Relaxed structures from a DFT study of an N dangling bond (backed by two Si and one Ga) near the interface of Si3N4 on the polar faces of Al0.25Ga0.75N

They can include metastable forms and reference structures, such as a clean host or a free molecule. Learned potentials proposed many of the starting structures, and made any amorphous part.

A reaction's end (Al20Ga55H23N146Si50), relaxed in r2SCAN:
294
Lattice="11.4786 0 0 -0.4415 11.4701 0 -0.3003 -0.2072 23.7841" pbc="T T T"
H 7.268 10.334 0.018
N 10.193 1.212 0.476
N 0.038 6.642 0.54
N 9.17 4.418 0.681
N 6.987 1.992 0.779
N 3.829 2.727 0.834
N 0.746 3.533 0.839
N 6.086 5.038 0.765
N 2.123 8.911 0.833
N 10.559 9.693 0.814
N 4.301 11.092 0.778
N 1.632 0.429 0.941
N 3.099 5.817 0.94
N 8.3 7.382 0.916
N 5.24 8.055 0.903
N 7.465 10.436 1.003
Ga 8.738 2.509 1.241
Ga 10.136 7.869 1.326
Al 9.246 10.98 1.309
Ga 6.533 0.291 1.422
Ga 3.356 0.906 1.434
Al 0.402 1.69 1.353
Ga 5.686 3.2 1.394
Ga 10.947 4.884 1.397
Ga 7.831 5.584 1.441
Al 4.761 6.282 1.444
Ga 1.789 7.061 1.367
Al 0.837 10.2 1.406
Ga 2.576 4.11 1.452
Ga 6.983 8.645 1.537
Ga 3.898 9.342 1.49
N 8.788 2.527 3.249
N 9.226 10.95 3.227
N 0.356 1.767 3.268
N 10.962 4.858 3.308
N 10.1 7.855 3.285
N 0.859 10.088 3.317
N 6.525 0.219 3.368
N 3.489 0.967 3.38
N 5.661 3.334 3.352
N 2.574 4.069 3.4
N 7.822 5.559 3.363
N 4.823 6.342 3.365
N 1.734 7.126 3.364
N 6.946 8.626 3.445
N 3.895 9.333 3.415
Ga 1.682 0.457 3.915
Ga 10.095 1.254 3.937
Ga 6.996 2.026 3.929
Ga 9.199 4.298 3.946
Al 3.041 5.843 3.917
Ga 10.545 9.662 3.924
Ga 3.902 2.766 3.981
Ga 0.803 3.531 3.961
Al 6.085 5.069 3.969
Ga -0.034 6.623 3.982
Ga 8.329 7.355 3.97
Al 5.215 8.091 4.008
Al 2.136 8.869 3.99
Ga 7.454 10.447 3.964
Ga 4.342 11.156 4.029
N 3 5.86 5.841
N 1.693 0.474 5.887
N 10.097 1.241 5.89
N 6.988 1.971 5.9
N 3.897 2.763 5.923
N 0.775 3.558 5.916
N 9.25 4.312 5.895
N 6.105 5.056 5.854
N -0.03 6.573 5.932
N 8.334 7.372 5.905
N 5.191 8.143 5.888
N 2.164 8.866 5.891
N 10.535 9.665 5.876
N 7.422 10.469 5.916
N 4.369 11.142 5.981
Al 6.547 0.226 6.528
Ga 8.762 2.512 6.511
Ga 5.67 3.272 6.531
Ga 2.574 4.067 6.51
Al 10.98 4.818 6.51
Ga 7.872 5.57 6.493
Ga 4.775 6.334 6.514
Al 1.721 7.109 6.485
Ga 10.112 7.885 6.521
Ga 6.977 8.656 6.499
Al 3.893 9.379 6.52
Ga 0.832 10.158 6.543
Ga 9.21 10.93 6.538
Ga 3.454 0.977 6.558
Ga 0.385 1.751 6.552
N 6.537 0.229 8.432
N 10.986 4.812 8.402
N 7.827 5.565 8.429
N 1.727 7.11 8.375
N 6.946 8.639 8.444
N 3.924 9.343 8.41
N 3.424 1.016 8.521
N 0.42 1.718 8.526
N 8.76 2.514 8.455
N 5.634 3.297 8.489
N 2.622 4.026 8.467
N 4.831 6.331 8.473
N 10.104 7.919 8.46
N 0.849 10.205 8.514
N 9.212 10.93 8.49
Ga 9.2 4.325 9.027
Al 6.109 5.046 9.049
Ga -0.038 6.618 9.02
Ga 8.315 7.371 9.011
Al 5.224 8.105 9.028
Ga 10.091 1.249 9.108
Ga 6.982 2.01 9.092
Al 3.9 2.772 9.098
Ga 0.847 3.551 9.098
Ga 3.025 5.831 9.086
Ga 2.156 8.871 9.109
Ga 7.427 10.421 9.079
Ga 4.31 11.148 9.063
Al 1.721 0.467 9.161
Ga 10.559 9.697 9.173
N 6.13 5.014 10.943
N -0.015 6.659 10.943
N 8.342 7.391 10.92
N 5.213 8.103 10.915
N 3.902 2.781 10.998
N 9.196 4.324 10.952
N 2.971 5.862 11.033
N 7.428 10.425 11.043
N 4.261 11.064 11.004
N 1.686 0.474 11.088
N 10.084 1.313 11.064
N 7.042 1.992 11.064
N 0.832 3.553 11.075
N 2.183 8.819 11.078
N 10.557 9.749 11.171
Ga 10.968 4.888 11.52
Ga 6.463 0.181 11.594
Al 0.379 1.783 11.585
Al 8.788 2.591 11.586
Ga 5.67 3.243 11.63
Ga 7.862 5.632 11.585
Ga 4.788 6.288 11.556
Ga 10.098 7.91 11.594
Ga 6.985 8.608 11.564
Al 3.93 9.281 11.611
Ga 3.476 0.986 11.707
Al 1.671 7.084 11.677
Ga 9.137 11.03 11.732
Ga 2.606 4.081 11.776
Ga 0.943 10.127 11.855
H 0.359 1.822 13.171
H 0.064 0.277 13.253
H 3.722 1.145 13.289
H -0.571 11.012 13.261
N 6.07 0.022 13.422
N 8.929 2.954 13.394
N 10.791 5.21 13.451
N 8.077 5.785 13.5
N 5.005 6.12 13.454
N 1.396 7.154 13.55
N 9.995 7.834 13.492
N 6.979 8.293 13.451
N 4.059 8.699 13.56
N 5.561 3.156 13.721
N 2.939 4.29 13.657
N 8.983 0.01 13.818
N 1.577 9.826 13.837
H 6.533 3.401 13.946
H -0.017 4.547 13.874
Si 9.144 4.575 13.939
Si 8.397 7.431 14.008
Si 5.489 7.628 14.046
H 4.257 9.634 13.956
Si -0.214 6.853 14.117
Si 4.545 4.668 14.21
H 0.436 2.7 14.29
Si 2.385 8.346 14.325
Si 5.571 1.355 14.446
H 9.26 10.972 14.377
Si 6.926 11.201 14.492
Si 8.811 1.734 14.58
N 0.542 3.413 15.029
Si 2.164 3.916 15.125
Si 0.885 10.594 15.132
N 7.227 1.403 15.152
N 1.496 0.806 15.375
N 9.195 4.329 15.607
N 10.656 10.633 15.581
N 3.356 2.743 15.705
N 8.465 7.878 15.716
N 4.635 0.467 15.773
N 10.083 1.84 15.771
N 5.688 7.661 15.759
N 6.569 10.187 15.792
N 4.698 4.841 15.944
N -0.388 6.805 15.873
Si 10.607 3.465 16.038
N 2.806 8.05 16.016
Si 2.998 1.183 16.141
Si -0.123 0.803 16.156
H 9.034 5.123 16.213
N 1.946 5.269 16.255
Si 7.031 8.602 16.298
Si 4.526 3.349 16.838
Si 9.803 7.6 16.757
Si 4.371 7.933 16.754
N 1.289 10.037 16.776
Si 5.253 10.873 16.784
H 6.411 2.071 16.924
Si 0.492 5.76 17.011
Si 3.439 5.404 17.059
Si -0.361 10.205 17.191
N 4.243 9.578 17.399
N 11.061 4.218 17.479
Si 2.51 9.167 17.467
N 5.685 2.372 17.582
H 6.805 6.055 17.695
N 2.577 1.363 17.791
N 10.303 8.918 17.82
N -0.149 0.328 17.887
N 9.392 6.446 17.947
N 6.846 0.13 18.036
N 4.056 6.708 17.959
N 7.08 8.777 18.013
N 3.485 4.011 18.055
H 2.026 0.625 18.202
H 8.728 2.148 18.532
N 0.601 6.752 18.451
Si 7.921 6.001 18.651
Si 7.364 10.37 18.741
Si 2.658 2.742 18.794
Si 10.053 3.894 18.917
Si 5.908 1.286 19.011
N 9.631 2.214 18.994
N 8.346 4.437 19.2
Si 10.56 6.521 19.231
N 2.103 8.853 19.203
Si 10.35 0.694 19.294
N 8.969 10.678 19.375
Si 10.101 9.302 19.517
Si 6.495 8.134 19.576
Si 4.269 6.286 19.682
N 4.969 -0.053 19.814
N 1.285 3.035 19.827
Si 1.599 7.273 19.803
N 10.92 4.987 19.942
N 3.798 2.314 19.984
N 5.418 4.913 20.022
N 2.56 5.866 20.136
N 7.491 6.87 20.106
N 4.887 7.933 20.133
N 6.39 2.487 20.232
N 9.895 7.774 20.186
N 6.631 9.763 20.178
Si 7.101 4.055 20.297
N 2.133 0.326 20.37
Si 1.711 10.07 20.446
Si 1.116 4.661 20.474
N -0.035 9.895 20.47
Si 4.885 3.38 20.612
Si 3.765 0.753 20.654
Si 4.775 9.746 20.663
Si 1.119 1.604 20.913
N 10.98 0.942 21.009
H -0.392 10.711 20.983
Si 8.686 7.379 21.33
N 0.702 7.376 21.424
H 0.163 8.242 21.384
N 3.132 9.886 21.539
Si 7.254 10.103 21.776
N 8.36 0.292 22.02
N 7.341 4.33 22.036
N 0.769 4.838 22.188
N 9.539 6.037 22.223
N 8.199 8.755 22.181
N 4.066 0.953 22.332
N 4.5 3.659 22.269
N 5.525 10.159 22.267
H 7.556 0.836 22.358
Si 9.8 1.266 22.38
N 1.661 2.306 22.399
N 10.101 3.046 22.381
H 5.467 6.153 22.393
Si -0.169 6.25 22.504
Si 8.951 4.413 22.691
Si 5.758 4.762 22.795
Si 4.044 10.84 22.813
Si 3.416 2.424 22.898
Si 0.364 3.359 22.9
H 1.899 8.684 23.596
H 10.206 9.463 23.574
H 7.941 7.336 23.689
H 4.97 7.907 23.667

A reaction's end (Al20Ga55H23N146Si50), relaxed in r2SCAN:
294
Lattice="11.4786 0 0 -0.4415 11.4701 0 -0.3003 -0.2072 23.7841" pbc="T T T"
H 7.289 10.325 0.015
N 10.197 1.213 0.474
N 0.041 6.645 0.538
N 9.17 4.42 0.679
N 6.99 1.992 0.769
N 3.832 2.728 0.834
N 0.749 3.536 0.839
N 6.088 5.037 0.765
N 2.131 8.91 0.829
N 10.566 9.693 0.811
N 4.303 11.094 0.776
N 1.64 0.429 0.93
N 3.106 5.817 0.929
N 8.304 7.382 0.916
N 5.247 8.054 0.9
N 7.472 10.435 1.001
Ga 8.737 2.512 1.248
Ga 10.141 7.871 1.329
Al 9.254 10.978 1.312
Ga 6.54 0.291 1.42
Ga 3.361 0.906 1.439
Al 0.41 1.69 1.351
Ga 5.691 3.198 1.399
Ga 10.949 4.885 1.399
Ga 7.833 5.585 1.445
Al 4.765 6.282 1.447
Ga 1.797 7.061 1.366
Al 0.846 10.2 1.403
Ga 2.582 4.114 1.456
Ga 6.988 8.645 1.538
Ga 3.907 9.342 1.491
N 8.796 2.525 3.246
N 9.237 10.948 3.223
N 0.368 1.765 3.262
N 10.97 4.854 3.305
N 10.11 7.851 3.284
N 0.873 10.086 3.311
N 6.537 0.218 3.364
N 3.502 0.965 3.379
N 5.672 3.33 3.353
N 2.586 4.069 3.399
N 7.83 5.556 3.363
N 4.833 6.34 3.366
N 1.748 7.122 3.358
N 6.955 8.625 3.442
N 3.909 9.331 3.413
Ga 1.695 0.456 3.914
Ga 10.107 1.253 3.935
Ga 7.005 2.022 3.937
Ga 9.208 4.296 3.949
Al 3.053 5.841 3.924
Ga 10.558 9.659 3.921
Ga 3.913 2.764 3.987
Ga 0.814 3.528 3.961
Al 6.094 5.066 3.974
Ga -0.02 6.617 3.979
Ga 8.336 7.353 3.969
Al 5.227 8.089 4.014
Al 2.15 8.865 3.986
Ga 7.464 10.444 3.965
Ga 4.357 11.154 4.035
N 3.017 5.855 5.845
N 1.714 0.471 5.878
N 10.113 1.239 5.881
N 7.003 1.964 5.904
N 3.913 2.759 5.926
N 0.792 3.552 5.911
N 9.264 4.307 5.893
N 6.118 5.05 5.857
N -0.009 6.56 5.922
N 8.34 7.365 5.899
N 5.21 8.14 5.892
N 2.187 8.857 5.883
N 10.552 9.656 5.867
N 7.439 10.465 5.911
N 4.39 11.137 5.985
Al 6.571 0.217 6.543
Ga 0.402 1.744 6.549
Ga 8.779 2.506 6.516
Ga 5.686 3.266 6.538
Ga 2.587 4.062 6.517
Al 10.996 4.808 6.512
Ga 7.886 5.564 6.496
Ga 4.791 6.332 6.521
Al 1.738 7.105 6.487
Ga 10.125 7.867 6.5
Ga 6.996 8.659 6.512
Al 3.911 9.374 6.527
Ga 0.856 10.152 6.526
Ga 9.227 10.927 6.532
Ga 3.473 0.971 6.561
N 6.576 0.216 8.448
N 11.005 4.792 8.403
N 7.842 5.553 8.429
N 1.745 7.107 8.375
N 10.117 7.879 8.422
N 3.945 9.339 8.416
N 3.453 1.008 8.522
N 0.447 1.708 8.513
N 8.78 2.505 8.454
N 5.653 3.289 8.495
N 2.637 4.02 8.474
N 4.85 6.331 8.479
N 6.973 8.647 8.457
N 0.884 10.199 8.48
N 9.247 10.926 8.472
Ga 9.217 4.312 9.033
Ga -0.021 6.601 9.014
Ga 8.331 7.362 9.006
Al 5.25 8.109 9.037
Al 1.742 0.454 9.147
Ga 10.12 1.24 9.116
Ga 7.007 2.001 9.103
Al 3.917 2.766 9.098
Ga 0.862 3.53 9.109
Al 6.125 5.041 9.05
Ga 3.041 5.83 9.087
Ga 2.171 8.871 9.117
Ga 10.59 9.658 9.103
Ga 7.489 10.424 9.132
Ga 4.346 11.142 9.07
N 6.139 5.014 10.944
N 0.007 6.623 10.938
N 8.348 7.378 10.916
N 5.24 8.114 10.925
N 3.916 2.776 11.002
N 9.206 4.316 10.961
N 2.987 5.86 11.036
N 10.615 9.641 11.02
N 4.315 11.063 11.013
N 1.72 0.462 11.072
N 10.126 1.34 11.052
N 7.063 1.992 11.078
N 0.846 3.523 11.091
N 2.193 8.829 11.088
N 7.553 10.444 11.104
Ga 10.984 4.865 11.516
Ga 4.805 6.297 11.549
Ga 6.542 0.164 11.62
Al 0.408 1.733 11.625
Al 8.814 2.575 11.595
Ga 5.686 3.242 11.622
Ga 7.871 5.629 11.578
Ga 10.114 7.883 11.557
Ga 7.026 8.637 11.57
Al 3.941 9.286 11.604
Ga 3.509 0.97 11.677
Al 1.682 7.09 11.667
Ga 2.61 4.076 11.765
Ga 0.869 10.137 11.847
Ga 9.405 11.022 11.836
H 10.718 11.168 12.918
H 0.554 1.829 13.213
H 3.756 1.166 13.295
N 6.043 0.03 13.438
N 8.924 2.965 13.413
N 10.785 5.223 13.452
N 8.072 5.801 13.498
N 4.989 6.131 13.457
N 9.993 7.849 13.473
N 6.971 8.3 13.459
N 1.396 7.158 13.55
N 4.051 8.71 13.569
N 5.529 3.178 13.71
N 2.915 4.29 13.662
N 1.557 9.827 13.834
N 8.902 0.084 13.932
H -0.018 4.579 13.878
Si 9.135 4.592 13.936
H 6.497 3.413 13.958
Si 8.396 7.448 13.998
Si 5.483 7.637 14.043
H 4.256 9.647 13.955
Si -0.222 6.869 14.104
H 0.353 2.799 14.243
Si 4.524 4.679 14.198
Si 2.381 8.353 14.316
H 1.411 1.299 14.418
Si 5.51 1.373 14.419
H 9.217 11.02 14.377
Si 6.875 11.243 14.541
Si 8.736 1.761 14.607
N 0.514 3.421 15.051
Si 2.14 3.938 15.129
Si 0.817 10.548 15.104
N 7.136 1.461 15.182
N 1.482 0.816 15.326
N 9.175 4.366 15.612
N 10.63 10.649 15.609
N 3.313 2.729 15.71
N 8.46 7.901 15.715
N 4.606 0.448 15.79
N 10.014 1.881 15.815
N 5.67 7.668 15.763
N 6.532 10.196 15.813
N 4.667 4.835 15.938
N -0.395 6.828 15.87
N 2.778 8.083 16.026
Si 10.573 3.498 16.055
Si 11.215 0.801 16.206
Si 3.036 1.166 16.186
H 9.014 5.169 16.205
N 1.929 5.283 16.257
Si 7.016 8.611 16.296
Si 4.501 3.351 16.834
Si 9.795 7.619 16.755
Si 4.353 7.942 16.759
N 1.307 10.143 16.765
Si 5.238 10.872 16.805
H 6.367 2.065 16.904
Si 0.476 5.781 17.011
Si 3.423 5.41 17.06
Si -0.346 10.227 17.221
N 4.23 9.583 17.419
N 11.046 4.238 17.491
Si 2.5 9.198 17.454
N 5.651 2.366 17.578
H 6.795 6.069 17.693
N 2.526 1.364 17.792
N 10.325 8.932 17.829
N -0.176 0.349 17.9
N 9.382 6.47 17.948
N 6.837 0.141 18.044
N 3.458 4.014 18.05
N 4.04 6.712 17.957
N 7.075 8.785 18.014
H 2.076 0.602 18.272
H 8.711 2.165 18.548
N 0.589 6.763 18.451
Si 7.911 6.017 18.65
Si 7.353 10.377 18.743
Si 2.635 2.753 18.798
Si 10.039 3.911 18.928
Si 5.895 1.297 19.011
N 9.616 2.229 19.009
N 8.334 4.452 19.196
Si 10.55 6.534 19.234
N 2.073 8.875 19.185
Si 10.325 0.711 19.328
N 8.959 10.688 19.377
Si 10.092 9.312 19.527
Si 6.486 8.143 19.578
Si 4.258 6.297 19.681
N 4.954 -0.044 19.807
N 1.266 3.046 19.829
Si 1.588 7.287 19.798
N 10.907 5.003 19.948
N 3.782 2.319 19.976
N 5.404 4.921 20.014
N 2.548 5.879 20.132
N 7.481 6.879 20.108
N 4.876 7.942 20.128
N 6.377 2.499 20.224
N 9.882 7.786 20.189
N 6.621 9.772 20.178
Si 7.09 4.067 20.296
N 2.121 0.336 20.365
Si 1.7 10.08 20.448
Si 1.104 4.675 20.477
N -0.046 9.908 20.475
Si 4.871 3.389 20.606
Si 3.755 0.76 20.655
Si 4.765 9.755 20.66
Si 1.11 1.615 20.92
N 10.972 0.949 21.018
H -0.402 10.72 20.996
Si 8.675 7.387 21.335
N 0.694 7.386 21.419
H 0.152 8.25 21.384
N 3.12 9.895 21.532
Si 7.243 10.115 21.777
N 8.351 0.304 22.02
N 7.336 4.337 22.033
N 0.763 4.847 22.188
N 9.532 6.047 22.224
N 8.189 8.767 22.178
N 4.058 0.958 22.33
N 4.494 3.664 22.264
N 5.513 10.167 22.26
H 7.549 0.846 22.365
Si 9.791 1.274 22.397
N 1.659 2.315 22.398
N 10.099 3.053 22.381
H 5.459 6.152 22.392
Si -0.174 6.259 22.509
Si 8.946 4.42 22.692
Si 5.753 4.763 22.799
Si 4.037 10.846 22.816
Si 3.414 2.43 22.902
Si 0.361 3.368 22.903
H 1.91 8.683 23.592
H 10.213 9.463 23.571
H 7.945 7.329 23.69
H 4.975 7.904 23.664

A reaction's end (Al20Ga55H23N146Si50), relaxed in r2SCAN:
294
Lattice="11.4786 0 0 -0.4415 11.4701 0 -0.3003 -0.2072 23.7841" pbc="T T T"
H 7.266 10.34 0.014
N 10.186 1.219 0.472
N 0.031 6.649 0.536
N 9.162 4.426 0.676
N 6.979 2 0.778
N 3.82 2.734 0.829
N 0.739 3.541 0.834
N 6.079 5.046 0.761
N 2.115 8.918 0.833
N 10.552 9.7 0.813
N 4.292 11.099 0.773
N 1.625 0.437 0.94
N 3.091 5.825 0.939
N 8.293 7.39 0.913
N 5.233 8.062 0.902
N 7.458 10.443 1
Ga 8.731 2.517 1.237
Al 0.394 1.698 1.349
Ga 10.13 7.876 1.323
Al 9.24 10.988 1.306
Ga 6.525 0.297 1.417
Ga 3.349 0.914 1.432
Ga 5.676 3.208 1.391
Ga 10.94 4.891 1.394
Ga 7.824 5.591 1.438
Al 4.753 6.288 1.442
Ga 1.781 7.068 1.367
Al 0.83 10.208 1.405
Ga 2.568 4.117 1.45
Ga 6.976 8.652 1.533
Ga 3.891 9.35 1.488
N 8.781 2.535 3.246
N 9.22 10.958 3.225
N 0.35 1.775 3.266
N 10.956 4.866 3.306
N 10.095 7.862 3.284
N 0.853 10.097 3.316
N 6.517 0.227 3.365
N 3.481 0.976 3.379
N 5.652 3.342 3.35
N 2.566 4.077 3.399
N 7.816 5.567 3.361
N 4.815 6.349 3.365
N 1.727 7.133 3.365
N 6.939 8.633 3.442
N 3.888 9.341 3.414
Ga 1.675 0.466 3.915
Ga 10.089 1.263 3.935
Ga 6.988 2.034 3.923
Ga 9.193 4.307 3.945
Al 3.033 5.849 3.919
Ga 10.539 9.669 3.922
Ga 3.893 2.775 3.983
Ga 0.796 3.538 3.961
Al 6.078 5.077 3.967
Ga -0.041 6.629 3.985
Ga 8.324 7.363 3.967
Al 5.207 8.098 4.005
Al 2.128 8.876 3.989
Ga 7.447 10.454 3.959
Ga 4.334 11.165 4.028
N 2.99 5.864 5.846
N 1.687 0.482 5.889
N 10.091 1.25 5.888
N 6.979 1.98 5.894
N 3.886 2.773 5.928
N 0.768 3.565 5.917
N 9.246 4.322 5.895
N 6.099 5.064 5.853
N -0.038 6.578 5.937
N 8.33 7.381 5.904
N 5.184 8.151 5.885
N 2.156 8.874 5.892
N 10.531 9.672 5.873
N 7.415 10.476 5.911
N 4.361 11.152 5.981
Al 6.542 0.235 6.522
Ga 8.753 2.521 6.505
Ga 5.662 3.281 6.529
Ga 2.56 4.073 6.523
Al 10.976 4.822 6.52
Ga 7.867 5.579 6.49
Ga 4.767 6.341 6.511
Al 1.713 7.117 6.487
Ga 10.107 7.895 6.526
Ga 6.97 8.664 6.495
Al 3.886 9.386 6.516
Ga 0.825 10.167 6.546
Ga 9.206 10.936 6.531
Ga 3.445 0.987 6.561
Ga 0.378 1.759 6.556
N 6.535 0.237 8.426
N 8.748 2.526 8.445
N 10.988 4.81 8.417
N 7.822 5.577 8.425
N 1.72 7.12 8.377
N 6.941 8.646 8.438
N 3.917 9.349 8.406
N 3.418 1.026 8.53
N 0.413 1.72 8.53
N 5.624 3.307 8.489
N 2.602 4.029 8.488
N 4.822 6.339 8.47
N 10.102 7.933 8.468
N 0.843 10.215 8.521
N 9.21 10.934 8.48
Ga 9.193 4.334 9.024
Al 6.103 5.057 9.044
Ga -0.045 6.625 9.025
Ga 8.311 7.382 9.01
Al 5.219 8.113 9.024
Ga 4.311 11.153 9.046
Ga 10.076 1.256 9.097
Ga 6.974 2.02 9.09
Al 3.894 2.786 9.102
Ga 0.832 3.535 9.141
Ga 3.016 5.841 9.085
Ga 2.149 8.88 9.111
Ga 7.429 10.427 9.071
Al 1.712 0.475 9.171
Ga 10.554 9.715 9.186
N 9.186 4.337 10.945
N 6.125 5.03 10.933
N -0.021 6.665 10.947
N 8.341 7.405 10.918
N 5.21 8.115 10.909
N 10.054 1.317 11.031
N 3.899 2.798 11.013
N 2.962 5.875 11.031
N 7.441 10.427 11.026
N 4.271 11.065 10.99
N 1.699 0.478 11.112
N 7.03 2 11.061
N 2.179 8.832 11.079
N 0.807 3.51 11.151
N 10.558 9.781 11.206
Ga 10.956 4.891 11.528
Ga 6.482 0.174 11.58
Ga 3.511 0.992 11.641
Al 8.779 2.602 11.572
Ga 5.678 3.267 11.647
Ga 7.855 5.647 11.578
Ga 4.784 6.302 11.552
Ga 10.093 7.926 11.601
Ga 6.983 8.622 11.561
Al 3.929 9.288 11.609
Al 0.327 1.715 11.667
Al 1.663 7.099 11.676
Ga 2.592 4.106 11.783
Ga 9.128 11.052 11.761
Ga 0.938 10.134 11.873
H 0.03 1.406 13.219
H 4.078 1.178 13.287
H 2.343 2.241 13.272
N 6.099 -0.073 13.393
N 8.934 2.971 13.378
N 5.011 6.148 13.445
N 6.975 8.313 13.448
H 1.855 1.705 13.463
N 10.78 5.229 13.452
N 8.066 5.799 13.491
N 1.381 7.184 13.546
N 9.983 7.847 13.494
N 4.046 8.72 13.555
N 5.571 3.197 13.7
N 2.942 4.354 13.661
N 9.012 0.013 13.795
N 1.565 9.864 13.818
H -0.031 4.561 13.872
Si 9.133 4.589 13.93
H 4.256 9.658 13.94
H 6.537 3.423 13.959
Si 8.386 7.442 14.004
Si 5.483 7.653 14.04
Si -0.226 6.868 14.116
Si 4.556 4.695 14.201
Si 5.494 1.297 14.336
H 0.391 2.67 14.3
Si 2.375 8.37 14.316
H 9.316 10.996 14.344
Si 6.944 11.19 14.477
Si 8.795 1.74 14.55
N 0.528 3.408 14.997
N 7.2 1.394 15.078
Si 2.155 3.928 15.113
Si 0.864 10.612 15.118
N 1.485 0.814 15.391
N 10.639 10.652 15.542
N 9.18 4.345 15.598
N 4.616 0.445 15.746
N 3.341 2.743 15.682
N 8.451 7.875 15.714
N 10.055 1.854 15.767
N 5.675 7.674 15.753
N 6.579 10.194 15.793
N 4.693 4.848 15.936
N -0.397 6.813 15.869
Si 10.588 3.474 16.025
N 2.793 8.066 16.004
Si -0.147 0.817 16.137
Si 2.998 1.183 16.142
H 9.021 5.139 16.204
N 1.932 5.269 16.248
Si 7.022 8.607 16.297
Si 4.357 7.944 16.747
Si 4.518 3.348 16.813
Si 9.79 7.603 16.751
N 1.263 10.034 16.755
Si 5.246 10.878 16.765
H 6.378 2.046 16.883
Si 3.431 5.405 17.05
Si 0.481 5.768 17.005
Si -0.387 10.213 17.162
N 4.231 9.587 17.392
N 11.052 4.223 17.465
Si 2.494 9.181 17.453
N 5.67 2.36 17.555
H 6.794 6.063 17.69
N 2.577 1.363 17.79
N 10.282 8.93 17.802
N -0.171 0.332 17.864
N 9.383 6.45 17.942
N 4.04 6.714 17.948
N 6.838 0.135 18.025
N 3.48 4.008 18.038
N 7.071 8.779 18.011
H 2.011 0.63 18.191
N 0.589 6.76 18.443
H 8.729 2.153 18.497
Si 7.911 6.009 18.646
Si 7.353 10.374 18.733
Si 2.652 2.747 18.787
Si 10.043 3.901 18.906
Si 5.902 1.291 18.995
N 9.62 2.22 18.983
N 8.337 4.444 19.192
Si 10.55 6.527 19.226
N 2.091 8.863 19.19
Si 10.338 0.7 19.281
N 8.958 10.685 19.367
Si 10.091 9.31 19.503
Si 6.484 8.14 19.573
Si 4.258 6.295 19.672
N 4.961 -0.043 19.806
N 1.274 3.042 19.815
Si 1.589 7.282 19.793
N 10.91 4.992 19.932
N 3.782 2.325 19.985
N 5.407 4.922 20.014
N 2.548 5.872 20.124
N 7.482 6.877 20.102
N 4.876 7.939 20.124
N 6.377 2.496 20.215
N 9.885 7.784 20.176
N 6.62 9.771 20.172
Si 7.093 4.061 20.288
N 2.124 0.334 20.364
Si 1.701 10.079 20.435
Si 1.107 4.668 20.465
N -0.045 9.903 20.457
Si 3.757 0.761 20.647
Si 4.875 3.389 20.604
Si 4.765 9.756 20.654
Si 1.11 1.613 20.905
N 10.97 0.952 20.998
H -0.403 10.719 20.971
Si 8.678 7.388 21.323
N 0.693 7.385 21.415
H 0.152 8.249 21.374
N 3.122 9.894 21.53
Si 7.244 10.111 21.769
N 8.351 0.3 22.015
N 7.334 4.334 22.029
N 0.76 4.845 22.18
N 9.532 6.045 22.217
N 8.19 8.763 22.175
N 4.056 0.96 22.327
N 4.495 3.665 22.264
N 5.515 10.166 22.26
H 7.548 0.843 22.355
Si 9.792 1.274 22.372
N 1.652 2.313 22.391
N 10.094 3.053 22.376
H 5.462 6.159 22.389
Si -0.176 6.259 22.498
Si 8.943 4.421 22.684
Si 5.752 4.768 22.791
Si 4.035 10.846 22.807
Si 3.409 2.432 22.891
Si 0.356 3.367 22.894
H 1.891 8.69 23.595
H 10.2 9.47 23.572
H 7.936 7.343 23.686
H 4.962 7.915 23.665
